Relaxed structures from a DFT study of an adatom of Ti on free-standing monolayer WS2 (2H) under 4% biaxial tension

They can include metastable forms and reference structures, such as a clean host or a free molecule. Learned potentials proposed many of the starting structures, and made any amorphous part.

A slab (S72TiW36, charge -2), relaxed in HSE06:
109
Lattice="19.7116 0 0 -9.8558 17.0708 0 0 0 19" pbc="T T F"
S 16.287 1.834 7.438
S -1.604 4.95 7.379
S 13.14 7.595 7.438
S -3.277 7.691 7.416
S -4.9 10.449 7.435
S 11.505 10.425 7.439
S -6.481 13.234 7.417
S 8.103 16.03 7.444
S -8.019 16.052 7.381
S 6.556 1.893 7.5
S 9.834 1.893 7.473
S 13.092 1.892 7.465
S 4.905 4.727 7.523
S 8.197 4.737 7.476
S 11.482 4.739 7.456
S 14.781 4.766 7.457
S 0.027 7.611 7.503
S 3.277 7.577 7.502
S 6.559 7.574 7.477
S 9.847 7.581 7.455
S 1.647 10.432 7.479
S 4.917 10.415 7.475
S 8.203 10.417 7.458
S -1.617 10.461 7.454
S 6.548 13.237 7.469
S -3.249 13.285 7.454
S 0.006 13.28 7.468
S 3.265 13.257 7.471
S 9.874 13.259 7.458
S -4.895 16.133 7.501
S -1.641 16.125 7.478
S 1.616 16.112 7.47
S 4.849 16.074 7.453
S 3.207 1.928 7.643
S 1.633 4.661 7.643
S -0.096 1.851 8.021
W 17.707 3.147 8.87
W -3.27 5.836 8.935
W -8.087 14.164 8.936
W 9.939 16.63 8.879
W 8.21 2.844 8.999
W 11.47 2.848 8.982
W 14.731 2.832 8.973
W 6.573 5.69 9.006
W 9.852 5.689 8.977
W 13.129 5.704 8.956
W 4.928 8.533 9
W 8.211 8.53 8.978
W 11.503 8.536 8.956
W -4.923 8.569 8.951
W -1.645 8.588 8.98
W 1.65 8.563 9.015
W -6.54 11.368 8.951
W -3.263 11.394 8.969
W 0.009 11.394 8.99
W 3.28 11.373 8.995
W 6.562 11.353 8.985
W 9.863 11.361 8.958
W -4.885 14.198 8.979
W -1.628 14.226 8.989
W 1.631 14.218 8.99
W 4.895 14.199 8.988
W 8.183 14.185 8.978
W -6.524 17.026 9.048
W 6.446 16.993 8.985
W -3.259 17.062 9.013
W -0.01 17.067 8.994
W 3.245 17.052 8.986
W 4.954 2.832 9.053
W 3.29 5.719 9.054
W -0.011 5.753 9.05
W 1.713 2.889 9.339
Ti 18.841 1.406 10.347
S 14.793 4.789 10.444
S 16.362 1.848 10.504
S 6.611 1.885 10.54
S 9.85 1.898 10.509
S 13.102 1.896 10.497
S 8.225 4.747 10.509
S 4.954 4.755 10.55
S 11.501 4.754 10.486
S -1.734 4.851 10.51
S 3.298 7.628 10.542
S 6.582 7.592 10.51
S 9.866 7.591 10.483
S 13.145 7.599 10.467
S -3.301 7.665 10.49
S -0.016 7.656 10.534
S -4.914 10.441 10.477
S 4.928 10.426 10.511
S 8.226 10.425 10.489
S 11.512 10.426 10.468
S -1.639 10.462 10.503
S 1.642 10.453 10.523
S -6.513 13.226 10.489
S 6.554 13.243 10.5
S -3.259 13.266 10.502
S 0.003 13.279 10.512
S 3.269 13.263 10.511
S 9.903 13.257 10.45
S -8.165 15.988 10.51
S -4.877 16.073 10.532
S -1.625 16.11 10.521
S 1.622 16.114 10.51
S 4.851 16.077 10.515
S 8.148 16.093 10.506
S 3.437 1.841 10.629
S 1.674 4.903 10.631
S 0.677 2.301 11.621

A slab (S72TiW36, charge -2), relaxed in HSE06:
109
Lattice="19.7116 0 0 -9.8558 17.0708 0 0 0 19" pbc="T T F"
S 1.628 4.864 7.64
S -4.828 16.048 7.639
S 3.235 1.868 7.69
S 6.556 1.882 7.663
S 9.852 1.895 7.673
S 13.131 1.899 7.713
S -0.105 2.134 7.687
S 4.908 4.737 7.663
S 8.201 4.735 7.671
S 11.489 4.742 7.691
S 14.767 4.749 7.724
S -1.695 4.829 7.704
S -3.299 7.611 7.697
S -0.013 7.634 7.678
S 3.285 7.632 7.66
S 6.567 7.585 7.674
S 9.851 7.578 7.692
S 13.131 7.581 7.703
S -4.913 10.408 7.697
S -1.633 10.437 7.678
S 4.93 10.447 7.676
S 8.21 10.422 7.713
S 11.497 10.414 7.724
S 1.65 10.454 7.669
S -6.52 13.188 7.704
S -3.25 13.241 7.677
S 0.023 13.272 7.669
S 3.312 13.292 7.699
S -8.059 15.912 7.686
S -1.603 16.1 7.659
S 1.657 16.116 7.676
S 16.391 1.89 7.78
S 6.612 13.303 7.769
S 9.833 13.251 7.781
S 4.97 16.145 7.768
S 8.434 16.25 8.101
W 0.606 0.348 9.124
W 4.902 2.83 9.174
W 8.196 2.833 9.179
W 11.475 2.848 9.206
W 1.608 3.017 9.166
W -3.306 5.748 9.233
W 3.278 5.746 9.171
W 6.551 5.682 9.179
W 9.838 5.68 9.199
W 13.118 5.695 9.22
W -0.015 5.763 9.203
W 4.924 8.549 9.185
W 8.204 8.513 9.206
W 11.491 8.513 9.22
W 14.781 8.533 9.219
W -1.645 8.564 9.205
W 1.645 8.57 9.186
W -6.53 11.333 9.233
W -3.261 11.363 9.205
W 0.012 11.387 9.192
W 3.285 11.383 9.197
W 6.549 11.355 9.224
W -4.872 14.175 9.203
W -1.611 14.21 9.186
W 1.645 14.224 9.197
W -6.438 16.955 9.165
W -3.24 17.037 9.171
W 0.01 17.061 9.184
W 3.252 17.065 9.223
W 14.744 2.86 9.253
W 17.939 3.003 9.26
W 9.849 11.339 9.253
W 11.571 14.034 9.261
W 4.922 14.222 9.253
W 16.363 0.041 9.356
W 8.217 14.151 9.356
S 3.25 1.876 10.649
S 6.552 1.88 10.68
S 9.828 1.889 10.702
S 13.086 1.897 10.738
S 4.904 4.734 10.68
S 8.183 4.724 10.697
S 11.468 4.738 10.723
S 14.751 4.776 10.746
S 1.656 4.852 10.712
S -3.287 7.63 10.741
S 0.006 7.642 10.717
S 3.288 7.619 10.699
S 6.55 7.567 10.702
S 9.837 7.562 10.723
S 13.13 7.581 10.737
S -4.891 10.408 10.741
S -1.621 10.444 10.723
S 1.646 10.445 10.712
S 4.906 10.416 10.72
S 8.186 10.384 10.739
S 11.512 10.387 10.747
S -3.234 13.254 10.717
S 0.013 13.273 10.711
S 3.264 13.265 10.728
S -4.825 16.078 10.711
S -1.614 16.108 10.698
S 1.618 16.111 10.72
S 16.36 1.964 10.803
S -0.027 2.173 10.765
S -1.671 4.875 10.767
S -6.468 13.186 10.767
S 6.514 13.189 10.78
S 9.882 13.186 10.804
S -7.984 15.96 10.766
S 4.822 16.117 10.779
S 7.793 15.881 11.113
Ti 9.743 17.004 11.361

A slab (S72TiW36, charge +2, net moment 2 μB), relaxed in rev-vdW-DF2:
109
Lattice="19.801 0 0 -9.9005 17.1482 0 0 0 19" pbc="T T F"
S 3.313 1.911 7.245
S 6.605 1.91 7.237
S 9.901 1.909 7.231
S 13.197 1.911 7.238
S 16.49 1.912 7.245
S -1.658 4.765 7.244
S 1.658 4.765 7.243
S 4.957 4.764 7.237
S 8.253 4.764 7.23
S 11.548 4.765 7.23
S 14.844 4.765 7.237
S -3.304 7.622 7.231
S 0 7.618 7.233
S 3.304 7.621 7.231
S 6.603 7.619 7.23
S 9.9 7.618 7.23
S 13.197 7.619 7.23
S -4.952 10.476 7.231
S -1.651 10.479 7.229
S 1.651 10.479 7.229
S 4.952 10.476 7.231
S 8.252 10.472 7.237
S 11.548 10.472 7.237
S -6.603 13.33 7.243
S -3.303 13.34 7.234
S 0.001 13.34 7.229
S 3.304 13.34 7.234
S 6.603 13.33 7.244
S 9.901 13.323 7.244
S -4.945 16.201 7.244
S -1.647 16.199 7.232
S 1.65 16.199 7.232
S 4.947 16.202 7.245
S 0.001 1.925 7.258
S -8.233 16.185 7.257
S 8.234 16.186 7.258
W 0.001 0 8.759
W 3.324 0.016 8.789
W 6.611 0.005 8.772
W 9.902 0.005 8.767
W 13.192 0.006 8.773
W 16.479 0.017 8.789
W 1.677 2.87 8.788
W 4.963 2.865 8.779
W 8.256 2.862 8.768
W 11.546 2.863 8.769
W 14.839 2.866 8.78
W 18.125 2.87 8.789
W 0 5.718 8.774
W 3.31 5.722 8.772
W 6.607 5.717 8.768
W 9.9 5.715 8.766
W 13.194 5.718 8.768
W 16.491 5.723 8.772
W -1.652 8.575 8.765
W 1.652 8.574 8.765
W 4.954 8.572 8.766
W 8.251 8.566 8.768
W 11.548 8.567 8.768
W 14.846 8.572 8.766
W -3.301 11.431 8.765
W 0 11.432 8.763
W 3.301 11.431 8.765
W 6.599 11.42 8.772
W 9.9 11.417 8.779
W 13.201 11.42 8.772
W -4.949 14.289 8.774
W -1.649 14.292 8.766
W 1.65 14.292 8.766
W 4.95 14.29 8.775
W 8.253 14.261 8.788
W 11.548 14.26 8.788
S 0.001 1.925 10.296
S 3.326 1.92 10.321
S 6.617 1.91 10.308
S 9.901 1.908 10.303
S 13.185 1.911 10.309
S 16.477 1.92 10.322
S -1.662 4.786 10.31
S 1.662 4.785 10.309
S 4.962 4.775 10.307
S 8.255 4.766 10.304
S 11.546 4.766 10.304
S 14.839 4.776 10.308
S -3.304 7.629 10.302
S 0 7.628 10.301
S 3.303 7.628 10.302
S 6.602 7.619 10.303
S 9.9 7.615 10.304
S 13.198 7.62 10.303
S -4.946 10.473 10.302
S -1.649 10.48 10.298
S 1.649 10.48 10.298
S 4.946 10.472 10.302
S 8.246 10.462 10.308
S 11.554 10.463 10.308
S -6.587 13.316 10.31
S -3.295 13.335 10.302
S 0.001 13.337 10.299
S 3.295 13.335 10.302
S 6.588 13.316 10.31
S 9.901 13.308 10.321
S -8.233 16.184 10.295
S -4.925 16.194 10.31
S -1.641 16.195 10.303
S 1.643 16.195 10.303
S 4.927 16.195 10.31
S 8.234 16.184 10.295
Ti 19.799 -0.001 11.771

A slab (S72TiW36, charge +1, net moment 3 μB), relaxed in rev-vdW-DF2:
109
Lattice="19.801 0 0 -9.9005 17.1482 0 0 0 19" pbc="T T F"
S 3.314 1.914 7.243
S 6.604 1.909 7.241
S 9.9 1.908 7.234
S 13.196 1.909 7.24
S 16.486 1.914 7.242
S -1.656 4.765 7.247
S 1.655 4.765 7.247
S 4.955 4.766 7.241
S 8.252 4.765 7.234
S 11.548 4.765 7.234
S 14.845 4.765 7.24
S -3.303 7.623 7.235
S 0 7.619 7.239
S 3.302 7.623 7.235
S 6.602 7.62 7.235
S 9.9 7.619 7.234
S 13.198 7.62 7.235
S -4.951 10.477 7.235
S -1.651 10.479 7.234
S 1.65 10.479 7.233
S 4.95 10.477 7.235
S 8.251 10.474 7.24
S 11.549 10.474 7.241
S -6.602 13.332 7.247
S -3.303 13.339 7.239
S -0.001 13.338 7.233
S 3.302 13.339 7.238
S 6.601 13.332 7.246
S 9.9 13.321 7.243
S -4.947 16.199 7.247
S -1.649 16.197 7.235
S 1.647 16.197 7.234
S 4.945 16.199 7.246
S 0 1.904 7.284
S -8.252 16.196 7.284
S 8.251 16.196 7.284
W -0.001 0 8.817
W 3.329 0.027 8.788
W 6.61 0.002 8.774
W 9.9 0.003 8.768
W 13.189 0.002 8.773
W 16.471 0.027 8.787
W 1.688 2.87 8.788
W 4.96 2.864 8.781
W 8.255 2.863 8.77
W 11.545 2.862 8.77
W 14.84 2.864 8.78
W 18.113 2.87 8.787
W -0.001 5.718 8.778
W 3.306 5.725 8.774
W 6.606 5.718 8.771
W 9.9 5.716 8.769
W 13.194 5.718 8.77
W 16.494 5.724 8.774
W -1.652 8.576 8.769
W 1.651 8.576 8.769
W 4.952 8.573 8.768
W 8.251 8.568 8.77
W 11.549 8.568 8.77
W 14.848 8.573 8.768
W -3.3 11.43 8.769
W -0.001 11.432 8.767
W 3.299 11.43 8.768
W 6.596 11.422 8.774
W 9.9 11.42 8.781
W 13.204 11.422 8.774
W -4.949 14.289 8.778
W -1.649 14.291 8.769
W 1.647 14.291 8.768
W 4.948 14.289 8.778
W 8.258 14.252 8.787
W 11.541 14.252 8.788
S 3.326 1.921 10.326
S 6.614 1.909 10.308
S 9.9 1.907 10.304
S 13.186 1.908 10.307
S 16.474 1.92 10.325
S -0.001 1.955 10.323
S -1.662 4.783 10.311
S 1.661 4.783 10.311
S 4.96 4.775 10.308
S 8.254 4.766 10.305
S 11.546 4.765 10.305
S 14.84 4.774 10.307
S -3.304 7.628 10.304
S 0 7.628 10.304
S 3.303 7.628 10.305
S 6.601 7.621 10.304
S 9.9 7.617 10.305
S 13.199 7.621 10.304
S -4.946 10.473 10.304
S -1.649 10.48 10.302
S 1.648 10.48 10.302
S 4.945 10.474 10.304
S 8.245 10.465 10.308
S 11.555 10.465 10.308
S -6.589 13.318 10.311
S -3.295 13.334 10.304
S 0 13.336 10.302
S 3.294 13.334 10.303
S 6.588 13.318 10.311
S 9.9 13.308 10.325
S -8.208 16.171 10.323
S -4.928 16.195 10.311
S -1.643 16.195 10.304
S 1.642 16.195 10.304
S 4.927 16.195 10.311
S 8.207 16.171 10.322
Ti 19.798 -0.001 11.767

A slab (S72TiW36), relaxed in rev-vdW-DF2:
109
Lattice="19.801 0 0 -9.9005 17.1482 0 0 0 19" pbc="T T F"
S 9.894 1.905 7.328
S 13.19 1.914 7.324
S 16.45 1.882 7.298
S -1.616 4.829 7.314
S 8.24 4.761 7.334
S 11.542 4.763 7.323
S 14.843 4.761 7.319
S -3.299 7.636 7.321
S 0.008 7.625 7.348
S 6.593 7.613 7.334
S 9.894 7.618 7.323
S 13.198 7.622 7.32
S -4.948 10.481 7.32
S -1.646 10.485 7.326
S 1.651 10.48 7.333
S 4.947 10.474 7.328
S 8.246 10.472 7.323
S 11.55 10.477 7.32
S -6.587 13.331 7.321
S -3.293 13.339 7.326
S 0.003 13.339 7.326
S 3.299 13.333 7.325
S 6.602 13.324 7.324
S 9.894 13.333 7.319
S -8.176 16.192 7.314
S -4.943 16.201 7.348
S -1.649 16.196 7.333
S 1.646 16.196 7.325
S 4.933 16.185 7.316
S 8.205 16.163 7.298
S 6.587 1.903 7.35
S 4.932 4.753 7.361
S 3.292 7.611 7.35
S 0.043 1.93 7.451
S 3.218 1.936 7.472
S 1.636 4.677 7.471
W 18.069 2.881 8.791
W -3.305 5.727 8.845
W -8.244 14.28 8.846
W 6.578 17.135 8.842
W 9.879 17.066 8.791
W 9.902 0 8.863
W 13.195 0.002 8.856
W 4.967 2.858 8.907
W 8.253 2.857 8.869
W 11.543 2.86 8.86
W 14.835 2.863 8.86
W -0.01 5.748 8.91
W 3.308 5.73 8.907
W 6.597 5.714 8.876
W 9.896 5.716 8.86
W 13.194 5.717 8.853
W -4.952 8.578 8.854
W -1.652 8.587 8.864
W 1.648 8.587 8.878
W 4.95 8.577 8.869
W 8.248 8.571 8.86
W 11.547 8.572 8.853
W -6.598 11.428 8.854
W -3.298 11.433 8.857
W 0.002 11.438 8.862
W 3.301 11.433 8.863
W 6.598 11.424 8.86
W 9.899 11.426 8.853
W -4.94 14.282 8.865
W -1.644 14.289 8.862
W 1.651 14.291 8.859
W 4.949 14.284 8.856
W 8.247 14.274 8.86
W -6.577 17.123 8.91
W -3.29 17.14 8.878
W 1.594 2.826 9.141
S 6.629 1.896 10.417
S 9.903 1.905 10.398
S 13.188 1.908 10.391
S 16.492 1.889 10.413
S -1.671 4.753 10.382
S 4.964 4.771 10.432
S 8.255 4.764 10.401
S 11.548 4.767 10.391
S 14.845 4.777 10.384
S -3.307 7.625 10.389
S 6.604 7.625 10.401
S 9.901 7.622 10.391
S 13.197 7.623 10.385
S -0.012 7.662 10.421
S 3.306 7.651 10.417
S -4.951 10.479 10.389
S -1.652 10.49 10.396
S 1.65 10.495 10.402
S 4.951 10.482 10.398
S 8.252 10.475 10.391
S 11.55 10.476 10.385
S -6.601 13.33 10.389
S -3.292 13.33 10.396
S 0.005 13.34 10.396
S 3.301 13.339 10.393
S 6.596 13.325 10.391
S 9.909 13.326 10.384
S -8.271 16.183 10.382
S -4.921 16.165 10.421
S -1.636 16.188 10.402
S 1.652 16.196 10.393
S 4.941 16.19 10.385
S 8.232 16.196 10.412
S 3.41 1.85 10.472
S 1.657 4.886 10.472
Ti 18.947 1.412 10.822
S 0.843 2.392 11.702

A slab (S72TiW36, charge -1, net moment 1 μB), relaxed in rev-vdW-DF2:
109
Lattice="19.801 0 0 -9.9005 17.1482 0 0 0 19" pbc="T T F"
S 9.881 1.903 7.432
S 13.161 1.912 7.424
S 16.384 1.881 7.388
S 8.226 4.757 7.436
S 11.524 4.761 7.414
S 14.824 4.785 7.408
S -1.626 4.956 7.356
S 6.581 7.605 7.436
S 9.881 7.611 7.413
S 13.188 7.629 7.394
S -3.304 7.71 7.375
S -4.93 10.492 7.388
S -1.628 10.505 7.409
S 1.656 10.485 7.434
S 4.938 10.465 7.432
S 8.234 10.46 7.414
S 11.55 10.467 7.394
S -6.526 13.291 7.376
S -3.267 13.345 7.409
S 0.012 13.345 7.424
S 3.295 13.331 7.429
S 6.586 13.302 7.424
S 9.905 13.305 7.408
S -8.072 16.122 7.357
S 8.171 16.109 7.389
S -1.643 16.199 7.434
S 1.641 16.196 7.428
S 4.911 16.174 7.423
S 6.582 1.901 7.46
S 4.919 4.746 7.485
S 0.022 7.645 7.458
S 3.287 7.609 7.46
S -4.919 16.203 7.458
S 3.212 1.933 7.609
S 1.63 4.674 7.609
S -0.069 1.867 7.98
W 17.818 3.125 8.868
W 13.177 5.731 8.933
W -3.325 5.837 8.909
W -4.956 8.605 8.922
W 11.544 8.572 8.93
W -6.578 11.413 8.923
W -3.284 11.442 8.938
W 9.901 11.406 8.933
W -8.159 14.209 8.909
W 9.966 16.729 8.868
W 9.899 -0.001 8.967
W 13.181 -0.001 8.961
W 4.972 2.843 9.031
W 8.246 2.856 8.975
W 11.525 2.863 8.959
W 14.801 2.863 8.953
W 3.298 5.744 9.03
W 6.594 5.713 8.983
W 9.887 5.714 8.953
W -0.024 5.78 9.024
W -1.658 8.62 8.95
W 1.654 8.604 8.987
W 4.946 8.573 8.974
W 8.241 8.565 8.953
W 0.009 11.447 8.959
W 3.298 11.433 8.967
W 6.591 11.409 8.959
W 8.229 14.247 8.954
W -4.915 14.261 8.951
W -1.633 14.291 8.96
W 1.651 14.291 8.962
W 4.939 14.275 8.961
W -6.557 17.097 9.025
W -3.273 17.137 8.987
W 6.531 17.11 8.964
W 1.707 2.892 9.331
Ti 18.952 1.416 10.404
S 14.835 4.812 10.45
S 6.641 1.89 10.532
S 9.896 1.906 10.501
S 13.168 1.915 10.493
S 16.455 1.887 10.52
S 4.967 4.774 10.544
S 8.255 4.766 10.503
S 11.542 4.776 10.481
S -1.754 4.881 10.494
S 6.604 7.625 10.503
S 9.902 7.623 10.476
S 13.195 7.636 10.459
S -3.327 7.69 10.474
S -0.023 7.697 10.521
S 3.306 7.666 10.531
S -4.941 10.485 10.465
S -1.65 10.508 10.487
S 1.649 10.507 10.509
S 4.948 10.477 10.501
S 8.256 10.467 10.481
S 11.56 10.468 10.459
S -6.555 13.281 10.474
S -3.276 13.324 10.487
S 0.008 13.343 10.497
S 3.297 13.335 10.498
S 6.592 13.307 10.493
S 9.935 13.301 10.45
S -8.2 16.048 10.495
S -4.897 16.139 10.522
S -1.627 16.182 10.509
S 1.646 16.195 10.498
S 4.912 16.175 10.498
S 8.211 16.167 10.52
S 3.454 1.833 10.625
S 1.664 4.934 10.624
S 0.719 2.323 11.644

A slab (S72TiW36, charge -2), relaxed in r2SCAN+rVV10:
109
Lattice="19.7807 0 0 -9.8903 17.1306 0 0 0 19" pbc="T T F"
S 16.346 1.778 7.407
S 13.131 1.88 7.44
S 11.53 4.748 7.445
S 14.849 4.775 7.449
S -1.598 4.988 7.371
S 13.191 7.616 7.433
S -3.288 7.736 7.412
S -4.928 10.494 7.434
S 11.545 10.454 7.439
S -6.537 13.292 7.421
S -8.098 16.124 7.394
S 8.176 16.06 7.431
S 6.575 1.897 7.491
S 9.866 1.891 7.461
S 4.929 4.739 7.52
S 8.229 4.748 7.47
S 3.292 7.607 7.505
S 6.585 7.596 7.478
S 9.886 7.599 7.453
S 0.029 7.651 7.507
S 4.939 10.45 7.477
S 8.233 10.442 7.459
S -1.626 10.506 7.456
S 1.653 10.472 7.482
S -3.274 13.336 7.45
S 0.003 13.328 7.465
S 3.281 13.297 7.471
S 6.582 13.274 7.473
S 9.898 13.284 7.452
S 4.882 16.11 7.45
S -4.928 16.191 7.491
S -1.652 16.178 7.469
S 1.626 16.161 7.462
S 3.207 1.938 7.642
S 1.643 4.694 7.646
S -0.135 1.936 8.049
W 17.649 3.207 8.823
W 13.186 5.712 8.949
W -3.262 5.882 8.937
W -8.171 14.214 8.941
W 9.925 16.777 8.902
W 8.239 2.846 8.994
W 11.514 2.845 8.972
W 14.781 2.8 8.95
W 6.6 5.703 9.009
W 9.893 5.699 8.974
W 8.244 8.55 8.983
W -4.943 8.605 8.954
W -1.656 8.629 8.988
W 1.657 8.599 9.024
W 4.95 8.563 9.007
W 11.547 8.556 8.959
W -6.575 11.414 8.955
W -3.284 11.441 8.972
W 0.007 11.44 8.995
W 3.295 11.411 9.002
W 6.591 11.387 8.994
W 9.896 11.387 8.967
W 4.92 14.237 8.992
W 8.229 14.219 8.988
W -4.92 14.257 8.978
W -1.641 14.277 8.988
W 1.638 14.266 8.991
W 6.515 16.998 8.983
W -6.566 17.083 9.043
W -3.279 17.121 9.008
W -0.009 17.121 8.988
W 3.264 17.107 8.979
W 4.972 2.838 9.053
W 3.316 5.742 9.059
W 0.005 5.787 9.063
W 1.714 2.918 9.35
Ti 18.852 1.521 10.359
S 14.858 4.781 10.43
S 16.4 1.799 10.514
S 6.635 1.887 10.542
S 9.887 1.897 10.506
S 13.149 1.892 10.495
S 8.261 4.753 10.512
S 11.552 4.757 10.483
S -1.728 4.871 10.518
S 6.61 7.61 10.52
S 9.907 7.604 10.489
S 13.196 7.61 10.471
S -3.315 7.705 10.505
S -0.017 7.697 10.55
S 8.256 10.446 10.503
S -4.941 10.486 10.485
S -1.65 10.511 10.513
S 1.646 10.496 10.534
S 4.949 10.46 10.524
S 11.555 10.451 10.479
S -6.562 13.287 10.49
S -3.284 13.322 10.506
S -0.002 13.333 10.518
S 3.282 13.308 10.52
S 6.586 13.283 10.513
S 9.927 13.281 10.475
S -8.223 16.065 10.5
S -4.908 16.134 10.532
S 4.881 16.124 10.516
S 8.22 16.14 10.532
S -1.636 16.168 10.521
S 1.633 16.169 10.51
S 3.444 1.841 10.63
S 4.98 4.764 10.559
S 1.69 4.936 10.645
S 3.316 7.657 10.552
S 0.653 2.376 11.629

A slab (S72TiW36, charge -2), relaxed in rev-vdW-DF2:
109
Lattice="19.801 0 0 -9.9005 17.1482 0 0 0 19" pbc="T T F"
S 16.356 1.808 7.389
S 9.871 1.899 7.445
S 13.142 1.892 7.428
S 11.532 4.758 7.429
S 14.853 4.785 7.43
S -1.612 4.991 7.354
S 9.887 7.613 7.435
S 13.197 7.629 7.413
S -3.297 7.743 7.389
S -4.932 10.505 7.411
S -1.627 10.517 7.433
S 8.237 10.461 7.441
S 11.552 10.47 7.419
S -6.535 13.301 7.396
S -3.273 13.35 7.427
S 0.005 13.345 7.445
S 9.905 13.308 7.435
S -8.087 16.13 7.365
S 4.888 16.143 7.435
S 8.185 16.103 7.424
S 1.627 16.184 7.445
S 6.574 1.903 7.475
S 4.923 4.743 7.503
S 8.228 4.756 7.454
S 3.289 7.615 7.486
S 6.584 7.607 7.46
S 0.024 7.657 7.485
S 1.655 10.486 7.461
S 4.941 10.467 7.459
S 3.287 13.32 7.454
S 6.591 13.302 7.456
S -4.926 16.206 7.469
S -1.652 16.198 7.451
S 3.198 1.936 7.63
S 1.634 4.687 7.631
S -0.128 1.917 8.017
W 17.701 3.193 8.828
W 14.791 2.821 8.949
W 13.191 5.725 8.942
W -3.282 5.885 8.926
W -4.952 8.616 8.943
W 11.553 8.571 8.949
W -6.579 11.425 8.944
W -8.166 14.226 8.93
W 9.975 16.781 8.896
W 4.967 2.841 9.048
W 8.241 2.853 8.989
W 11.52 2.855 8.968
W 6.597 5.712 9.002
W 9.894 5.71 8.968
W -1.66 8.638 8.975
W 1.654 8.609 9.014
W 4.949 8.576 8.999
W 8.245 8.565 8.975
W 3.297 11.427 8.994
W 6.594 11.407 8.987
W 9.903 11.407 8.959
W -3.286 11.453 8.96
W 0.007 11.453 8.984
W -4.92 14.269 8.967
W -1.641 14.293 8.978
W 1.64 14.286 8.983
W 4.928 14.265 8.986
W 8.238 14.251 8.982
W -6.569 17.087 9.032
W -3.282 17.139 9.001
W -0.011 17.143 8.982
W 3.265 17.132 8.975
W 6.509 17.053 8.981
W 3.309 5.747 9.052
W -0.012 5.791 9.052
W 1.691 2.907 9.349
Ti 18.89 1.495 10.357
S 14.864 4.798 10.437
S 16.417 1.833 10.52
S 6.634 1.889 10.546
S 9.891 1.903 10.512
S 13.158 1.903 10.501
S 8.26 4.763 10.517
S 11.555 4.77 10.488
S -1.744 4.88 10.516
S 6.608 7.623 10.523
S 9.91 7.619 10.492
S 13.204 7.627 10.473
S -3.323 7.713 10.503
S -0.024 7.705 10.549
S -4.944 10.496 10.485
S -1.653 10.521 10.512
S 1.646 10.509 10.535
S 4.95 10.477 10.527
S 8.261 10.465 10.506
S 11.565 10.468 10.479
S -6.561 13.295 10.492
S -3.284 13.333 10.506
S -0.001 13.348 10.52
S 3.286 13.329 10.522
S 6.594 13.309 10.517
S 9.939 13.305 10.476
S -8.213 16.067 10.512
S -4.907 16.145 10.535
S -1.638 16.185 10.524
S 1.632 16.191 10.515
S 4.885 16.154 10.524
S 8.228 16.18 10.532
S 3.438 1.832 10.631
S 4.973 4.769 10.563
S 1.675 4.939 10.647
S 3.31 7.666 10.555
S 0.649 2.384 11.646
